Relaxed structures from a DFT study of Ni on Si's site at the 90° Shockley partial in Si (Fd-3m)

They can include metastable forms and reference structures, such as a clean host or a free molecule. Learned potentials proposed many of the starting structures, and made any amorphous part.

The defect in the dipole's cell (NiSi575), relaxed in r2SCAN:
576
Lattice="18.8602 -18.9094 0.0129 21.0645 18.9094 -0.0214 0 0 15.3992" pbc="T T T"
Si 19.639 -16.149 0.03
Si 21.828 -15.346 0.026
Si 15.063 -13.005 0.024
Si 21.74 -12.987 0.016
Si 17.286 -12.207 0.023
Si 23.926 -12.154 0.011
Si 10.549 -9.872 0.022
Si 17.259 -9.84 0.015
Si 23.905 -9.809 0.003
Si 19.485 -9.053 0.011
Si 19.519 -6.691 0.008
Si 8.258 -5.887 0.015
Si 15.07 -5.896 0.005
Si 21.748 -5.901 0.001
Si 34.779 -3.607 0.017
Si 8.184 -3.512 0.004
Si 15.169 -3.529 0.002
Si 21.858 -3.541 -0.001
Si 3.676 -2.76 0.029
Si 17.444 -2.754 0
Si 30.588 -2.59 0.048
Si 17.745 -0.404 0.008
Si 36.624 -0.42 0.034
Si 34.355 0.342 0.03
Si 1.076 0.397 0.047
Si 20.264 2.748 0.001
Si 33.996 2.7 0.036
Si 7.339 2.792 0.004
Si 13.744 2.898 0.013
Si 22.515 3.541 0
Si 36.212 3.538 0.018
Si 15.953 3.611 0.002
Si 29.371 5.804 0.029
Si 16.013 5.947 0.005
Si 22.619 5.899 0.001
Si 31.61 6.633 0.011
Si 18.225 6.714 0
Si 24.865 6.671 0.006
Si 24.893 9.039 0.005
Si 18.244 9.06 0.005
Si 13.84 9.843 0.019
Si 20.453 9.85 0
Si 27.13 9.819 0.018
Si 13.809 12.181 0.049
Si 20.418 12.206 0.003
Si 27.103 12.197 0.007
Si 16.003 12.963 0.006
Si 22.628 12.993 0.002
Si 22.532 15.352 0.004
Si 18.083 16.135 0.013
Si 3.343 -0.4 0.091
Si 7.629 0.428 0.077
Si 29.346 3.397 0.058
Si 13.35 0.615 0.26
Ni 31.377 -0.516 0.603
Si 11.136 0.618 1.255
Si 11.719 -3.425 1.807
Si 27.793 -0.471 1.842
Si 23.343 0.385 1.847
Si 10.578 2.87 1.758
Si 18.422 -12.988 1.945
Si 25.025 -12.954 1.921
Si 13.903 -12.249 1.949
Si 20.629 -12.196 1.939
Si 13.896 -9.859 1.936
Si 20.599 -9.84 1.932
Si 27.189 -9.808 1.898
Si 16.135 -9.059 1.942
Si 29.405 -9.076 1.914
Si 9.431 -9.047 1.948
Si 22.808 -9.039 1.929
Si 29.399 -6.75 1.912
Si 16.169 -6.683 1.941
Si 22.84 -6.689 1.923
Si 9.435 -6.641 1.935
Si 18.416 -5.904 1.934
Si 25.057 -5.907 1.912
Si 11.686 -5.826 1.872
Si 25.157 -3.558 1.907
Si 18.522 -3.54 1.935
Si 27.38 -2.797 1.924
Si 14.057 -2.7 1.906
Si 20.775 -2.75 1.92
Si 33.239 -0.556 1.928
Si 21.063 -0.399 1.903
Si 37.694 0.404 1.938
Si 23.63 2.735 1.911
Si 4.075 2.762 1.94
Si 16.967 2.759 1.931
Si 19.195 3.548 1.927
Si 25.925 3.478 1.908
Si 6.226 3.611 1.907
Si 12.712 3.734 1.917
Si 32.731 5.811 1.937
Si 19.297 5.903 1.925
Si 25.993 5.856 1.918
Si 12.733 6.042 1.925
Si 14.946 6.75 1.929
Si 21.522 6.696 1.924
Si 8.343 6.776 1.857
Si 28.27 9.016 1.941
Si 14.947 9.08 1.937
Si 21.554 9.056 1.927
Si 23.78 9.842 1.927
Si 17.148 9.854 1.928
Si 17.11 12.197 1.932
Si 23.754 12.208 1.929
Si 19.304 12.99 1.929
Si 25.978 13.004 1.931
Si 19.204 15.341 1.929
Si 21.39 16.143 1.926
Si 21.07 18.502 1.938
Si 16.318 -16.145 1.957
Si 18.521 -15.345 1.955
Si 31.563 -5.912 1.971
Si 4.831 -3.538 1.956
Si 31.523 -3.544 2.005
Si 33.729 -2.843 1.972
Si 7.055 -2.708 1.961
Si 14.531 -0.371 2.006
Si 4.475 0.414 2.01
Si 16.75 0.404 1.954
Si 30.457 2.577 2.002
Si 32.755 3.404 1.951
Si 28.256 6.612 1.961
Si 6.789 -0.34 2.112
Si 30.094 0.189 2.297
Si 11.233 -0.341 3.463
Si 26.61 0.346 3.712
Si 9.467 3.687 3.694
Si 26.09 -9.065 3.832
Si 26.097 -6.738 3.839
Si 12.792 -6.632 3.828
Si 28.311 -6.034 3.842
Si 21.753 -5.9 3.846
Si 28.339 -3.728 3.845
Si 21.862 -3.544 3.838
Si 24.093 -2.757 3.827
Si 10.658 -2.649 3.755
Si 24.362 -0.408 3.784
Si 36.609 -0.41 3.839
Si 34.328 0.373 3.794
Si 20.276 2.749 3.847
Si 13.685 2.786 3.823
Si 22.528 3.537 3.835
Si 22.63 5.901 3.842
Si 9.45 6.013 3.759
Si 18.207 6.691 3.848
Si 24.879 6.676 3.839
Si 11.641 6.783 3.843
Si 18.234 9.042 3.848
Si 11.635 9.105 3.845
Si 24.911 9.054 3.845
Si 19.644 -16.146 3.88
Si 21.831 -15.342 3.876
Si 15.073 -13.001 3.87
Si 21.734 -12.991 3.865
Si 17.295 -12.206 3.869
Si 23.926 -12.192 3.856
Si 10.548 -9.873 3.87
Si 17.267 -9.842 3.862
Si 23.891 -9.849 3.851
Si 19.492 -9.055 3.857
Si 12.777 -9.032 3.853
Si 19.527 -6.695 3.852
Si 15.055 -5.869 3.864
Si 8.321 -5.807 3.868
Si 34.81 -3.609 3.896
Si 15.129 -3.491 3.867
Si 8.309 -3.39 3.859
Si 3.652 -2.768 3.872
Si 17.423 -2.74 3.86
Si 3.328 -0.407 3.879
Si 17.728 -0.39 3.914
Si 1.093 0.403 3.862
Si 13.431 0.427 3.898
Si 20.003 0.397 3.858
Si 27.014 2.679 3.857
Si 34.003 2.727 3.862
Si 7.294 2.894 3.858
Si 36.223 3.546 3.857
Si 15.901 3.559 3.851
Si 29.373 5.784 3.902
Si 15.99 5.912 3.851
Si 31.611 6.632 3.865
Si 20.444 9.838 3.852
Si 13.842 9.858 3.852
Si 27.151 9.852 3.856
Si 13.818 12.194 3.866
Si 20.41 12.194 3.853
Si 27.146 12.246 3.851
Si 16.015 12.963 3.866
Si 22.618 12.984 3.851
Si 22.515 15.341 3.85
Si 18.104 16.147 3.855
Si 30.469 -2.853 4.01
Si 29.357 3.364 3.952
Si 7.699 0.603 4.128
Si 29.944 -0.608 4.564
Si 9.905 0.608 5.126
Si 27.719 -0.61 5.516
Si 10.444 2.853 5.626
Si 11.709 -3.434 5.741
Si 27.307 -2.891 5.749
Si 23.337 0.398 5.732
Si 12.658 3.588 5.749
Si 8.355 6.75 5.71
Si 16.306 -16.15 5.808
Si 18.512 -15.353 5.806
Si 18.416 -12.994 5.798
Si 25.022 -12.944 5.795
Si 13.943 -12.203 5.795
Si 20.624 -12.205 5.792
Si 13.917 -9.828 5.777
Si 20.589 -9.849 5.786
Si 27.194 -9.826 5.753
Si 9.429 -9.051 5.795
Si 22.797 -9.057 5.776
Si 29.399 -9.062 5.785
Si 16.152 -9.045 5.785
Si 16.183 -6.678 5.778
Si 22.82 -6.71 5.774
Si 29.399 -6.74 5.789
Si 9.432 -6.648 5.791
Si 31.602 -5.994 5.828
Si 18.428 -5.902 5.776
Si 25.031 -5.939 5.764
Si 11.68 -5.832 5.767
Si 4.816 -3.555 5.788
Si 25.097 -3.603 5.762
Si 18.537 -3.543 5.771
Si 33.713 -2.791 5.803
Si 7.025 -2.71 5.776
Si 14.018 -2.694 5.816
Si 20.79 -2.748 5.764
Si 21.087 -0.4 5.767
Si 33.449 -0.426 5.784
Si 4.311 0.406 5.833
Si 16.592 0.411 5.838
Si 37.719 0.402 5.756
Si 23.612 2.748 5.765
Si 4.076 2.772 5.79
Si 16.954 2.755 5.778
Si 19.191 3.541 5.768
Si 25.889 3.514 5.76
Si 32.863 3.515 5.81
Si 6.234 3.63 5.803
Si 12.701 5.935 5.753
Si 19.295 5.9 5.771
Si 25.978 5.882 5.77
Si 32.787 5.885 5.789
Si 28.237 6.642 5.797
Si 14.91 6.712 5.77
Si 21.524 6.687 5.768
Si 21.554 9.048 5.773
Si 28.262 9.034 5.783
Si 14.927 9.057 5.776
Si 17.142 9.819 5.774
Si 23.78 9.83 5.772
Si 17.116 12.159 5.775
Si 23.749 12.196 5.773
Si 19.303 12.987 5.777
Si 25.971 12.988 5.775
Si 19.213 15.343 5.779
Si 21.402 16.145 5.779
Si 21.114 18.51 5.773
Si 31.585 -3.674 5.875
Si 6.522 -0.375 5.888
Si 14.268 -0.332 5.943
Si 30.646 2.67 5.894
Si 31.265 0.371 6.2
Si 9.81 -0.373 7.313
Si 26.765 0.332 7.511
Si 10.406 -2.682 7.599
Si 24.45 -0.409 7.62
Si 9.463 3.675 7.587
Si 9.44 5.998 7.637
Si 19.641 -16.15 7.733
Si 21.828 -15.348 7.728
Si 15.072 -12.995 7.726
Si 21.737 -12.99 7.718
Si 17.293 -12.201 7.724
Si 23.922 -12.161 7.712
Si 10.549 -9.866 7.724
Si 17.262 -9.835 7.716
Si 23.898 -9.819 7.704
Si 12.785 -9.052 7.703
Si 19.488 -9.05 7.711
Si 26.105 -9.038 7.678
Si 12.814 -6.666 7.678
Si 19.519 -6.69 7.707
Si 26.127 -6.699 7.688
Si 8.257 -5.887 7.715
Si 15.071 -5.894 7.705
Si 21.747 -5.9 7.699
Si 28.339 -5.932 7.708
Si 28.385 -3.588 7.711
Si 34.812 -3.636 7.699
Si 8.182 -3.512 7.704
Si 15.17 -3.528 7.701
Si 21.854 -3.541 7.696
Si 3.678 -2.761 7.729
Si 17.445 -2.753 7.696
Si 24.088 -2.752 7.682
Si 17.748 -0.403 7.701
Si 36.729 -0.411 7.704
Si 19.991 0.399 7.674
Si 34.522 0.371 7.678
Si 20.264 2.749 7.695
Si 27.025 2.691 7.657
Si 34.019 2.707 7.739
Si 7.337 2.79 7.704
Si 13.744 2.898 7.711
Si 29.332 3.431 7.741
Si 22.516 3.54 7.691
Si 15.952 3.615 7.699
Si 36.227 3.55 7.724
Si 29.362 5.825 7.72
Si 22.619 5.899 7.697
Si 16.011 5.954 7.698
Si 31.609 6.643 7.71
Si 11.645 6.74 7.676
Si 18.226 6.711 7.698
Si 24.865 6.671 7.698
Si 24.893 9.039 7.702
Si 11.642 9.062 7.68
Si 18.245 9.057 7.702
Si 13.848 9.824 7.713
Si 20.454 9.848 7.699
Si 27.131 9.814 7.713
Si 13.828 12.154 7.74
Si 20.419 12.203 7.702
Si 27.103 12.194 7.705
Si 16.021 12.939 7.694
Si 22.629 12.991 7.701
Si 22.534 15.35 7.705
Si 18.106 16.133 7.705
Si 30.598 -2.856 7.83
Si 3.347 -0.401 7.798
Si 1.084 0.396 7.759
Si 7.623 0.426 7.778
Si 13.351 0.615 7.959
Si 31.148 -0.622 8.36
Si 11.137 0.617 8.954
Si 33.327 -0.614 9.42
Si 11.72 -3.425 9.507
Si 27.593 -0.429 9.549
Si 23.313 0.391 9.544
Si 10.579 2.869 9.458
Si 18.42 -12.99 9.647
Si 25.022 -12.961 9.622
Si 13.894 -12.258 9.648
Si 20.627 -12.199 9.641
Si 13.892 -9.864 9.636
Si 20.595 -9.843 9.633
Si 27.184 -9.822 9.599
Si 16.131 -9.063 9.642
Si 29.402 -9.1 9.615
Si 9.43 -9.046 9.65
Si 22.803 -9.043 9.63
Si 29.397 -6.782 9.616
Si 16.166 -6.686 9.641
Si 22.831 -6.693 9.624
Si 9.434 -6.64 9.636
Si 18.413 -5.906 9.633
Si 25.046 -5.911 9.612
Si 11.686 -5.825 9.573
Si 25.136 -3.559 9.61
Si 18.518 -3.541 9.633
Si 33.747 -2.904 9.64
Si 20.769 -2.75 9.618
Si 27.351 -2.788 9.633
Si 14.059 -2.699 9.606
Si 21.045 -0.398 9.6
Si 23.619 2.739 9.608
Si 4.073 2.758 9.643
Si 16.969 2.763 9.629
Si 32.729 3.381 9.647
Si 19.198 3.547 9.626
Si 25.91 3.49 9.603
Si 6.224 3.606 9.608
Si 12.713 3.732 9.617
Si 32.718 5.796 9.632
Si 19.297 5.903 9.625
Si 25.986 5.864 9.616
Si 12.734 6.04 9.625
Si 14.948 6.746 9.63
Si 21.524 6.694 9.624
Si 8.34 6.765 9.558
Si 28.267 9.019 9.642
Si 14.95 9.074 9.64
Si 21.554 9.055 9.627
Si 17.152 9.847 9.629
Si 23.781 9.84 9.627
Si 17.116 12.188 9.632
Si 23.752 12.206 9.63
Si 19.307 12.988 9.63
Si 25.978 13.001 9.632
Si 19.209 15.338 9.63
Si 21.394 16.141 9.63
Si 16.32 -16.149 9.663
Si 18.521 -15.347 9.658
Si 31.592 -6.025 9.7
Si 4.83 -3.54 9.658
Si 7.053 -2.709 9.663
Si 14.536 -0.37 9.705
Si 4.469 0.41 9.72
Si 16.756 0.406 9.652
Si 37.698 0.399 9.659
Si 30.378 2.647 9.727
Si 28.25 6.617 9.662
Si 21.072 18.499 9.653
Si 31.577 -3.707 9.75
Si 6.785 -0.342 9.816
Si 29.786 0.345 9.961
Si 11.236 -0.341 11.163
Si 26.497 0.373 11.44
Si 9.468 3.684 11.394
Si 26.084 -9.074 11.53
Si 26.086 -6.747 11.536
Si 12.791 -6.635 11.528
Si 28.299 -6.049 11.534
Si 21.743 -5.905 11.547
Si 28.32 -3.745 11.535
Si 21.845 -3.55 11.539
Si 24.07 -2.759 11.529
Si 10.659 -2.648 11.455
Si 24.286 -0.405 11.504
Si 36.536 -0.422 11.525
Si 34.215 0.321 11.451
Si 20.276 2.749 11.549
Si 13.687 2.786 11.524
Si 22.528 3.537 11.54
Si 22.63 5.901 11.545
Si 9.449 6.009 11.46
Si 24.878 6.676 11.544
Si 11.642 6.775 11.546
Si 11.637 9.095 11.549
Si 24.91 9.053 11.548
Si 19.641 -16.15 11.584
Si 21.827 -15.346 11.579
Si 15.057 -13.02 11.569
Si 21.73 -12.995 11.566
Si 17.282 -12.219 11.569
Si 23.922 -12.197 11.557
Si 10.545 -9.88 11.57
Si 17.259 -9.853 11.562
Si 23.886 -9.854 11.551
Si 19.484 -9.062 11.558
Si 12.773 -9.037 11.553
Si 19.519 -6.702 11.553
Si 15.053 -5.871 11.564
Si 8.321 -5.807 11.569
Si 34.815 -3.618 11.589
Si 15.129 -3.492 11.568
Si 8.309 -3.391 11.559
Si 3.649 -2.77 11.576
Si 17.423 -2.74 11.561
Si 3.318 -0.41 11.592
Si 17.73 -0.39 11.616
Si 1.077 0.398 11.583
Si 13.435 0.428 11.597
Si 20.005 0.396 11.567
Si 26.976 2.695 11.562
Si 33.972 2.689 11.551
Si 7.295 2.892 11.559
Si 36.198 3.523 11.554
Si 15.904 3.558 11.552
Si 29.354 5.8 11.62
Si 15.992 5.912 11.554
Si 31.601 6.621 11.564
Si 18.208 6.692 11.551
Si 18.233 9.044 11.554
Si 13.851 9.827 11.574
Si 20.443 9.838 11.554
Si 27.151 9.85 11.56
Si 13.834 12.152 11.604
Si 20.408 12.195 11.557
Si 27.146 12.245 11.553
Si 16.017 12.954 11.565
Si 22.616 12.983 11.555
Si 22.512 15.34 11.556
Si 18.102 16.145 11.553
Si 30.459 -2.899 11.666
Si 29.313 3.393 11.685
Si 7.703 0.602 11.829
Si 29.872 -0.653 12.112
Si 9.908 0.608 12.826
Si 27.686 -0.619 13.167
Si 10.446 2.853 13.327
Si 11.71 -3.435 13.44
Si 27.286 -2.896 13.432
Si 8.355 6.75 13.41
Si 16.288 -16.161 13.505
Si 18.499 -15.362 13.505
Si 18.407 -13.003 13.497
Si 25.022 -12.944 13.495
Si 13.921 -12.231 13.493
Si 20.617 -12.211 13.492
Si 20.585 -9.855 13.486
Si 13.905 -9.848 13.476
Si 27.193 -9.825 13.452
Si 9.429 -9.054 13.495
Si 16.142 -9.058 13.484
Si 22.793 -9.061 13.475
Si 29.398 -9.063 13.483
Si 9.433 -6.65 13.49
Si 16.177 -6.687 13.478
Si 22.814 -6.715 13.473
Si 29.393 -6.739 13.483
Si 31.588 -5.979 13.535
Si 18.422 -5.908 13.477
Si 25.023 -5.943 13.46
Si 11.68 -5.833 13.466
Si 4.816 -3.556 13.489
Si 25.081 -3.609 13.457
Si 18.533 -3.547 13.474
Si 20.785 -2.751 13.47
Si 33.693 -2.813 13.488
Si 7.025 -2.711 13.476
Si 14.019 -2.694 13.516
Si 33.337 -0.473 13.486
Si 21.079 -0.402 13.486
Si 4.316 0.406 13.534
Si 16.594 0.41 13.54
Si 23.325 0.397 13.469
Si 37.631 0.383 13.469
Si 23.607 2.748 13.476
Si 4.078 2.772 13.49
Si 16.956 2.753 13.48
Si 19.192 3.54 13.471
Si 25.883 3.514 13.48
Si 32.818 3.451 13.504
Si 6.235 3.63 13.503
Si 12.659 3.587 13.451
Si 32.759 5.841 13.485
Si 12.702 5.933 13.457
Si 19.295 5.9 13.474
Si 25.976 5.882 13.48
Si 28.234 6.646 13.516
Si 14.913 6.704 13.479
Si 21.524 6.687 13.471
Si 14.931 9.046 13.495
Si 21.554 9.048 13.475
Si 28.26 9.036 13.492
Si 17.138 9.827 13.481
Si 23.78 9.83 13.475
Si 17.108 12.171 13.487
Si 23.749 12.195 13.474
Si 19.296 12.991 13.481
Si 25.971 12.988 13.476
Si 19.201 15.348 13.485
Si 21.391 16.146 13.484
Si 21.06 18.505 13.483
Si 31.547 -3.648 13.578
Si 6.525 -0.375 13.589
Si 14.269 -0.332 13.644
Si 30.588 2.579 13.605
Si 31.094 0.19 13.859
Si 9.813 -0.373 15.011
Si 26.845 0.305 15.231
Si 10.407 -2.682 15.298
Si 24.497 -0.416 15.333
Si 9.464 3.678 15.286
Si 9.441 6.002 15.337
Si 12.784 -9.056 15.402
Si 26.115 -9.02 15.375
Si 12.814 -6.669 15.377
Si 26.143 -6.674 15.383
Si 28.36 -5.894 15.395
Si 28.429 -3.53 15.378
Si 24.096 -2.753 15.386
Si 19.987 0.398 15.387
Si 27.038 2.671 15.366
Si 11.644 6.746 15.376
Si 11.64 9.069 15.382
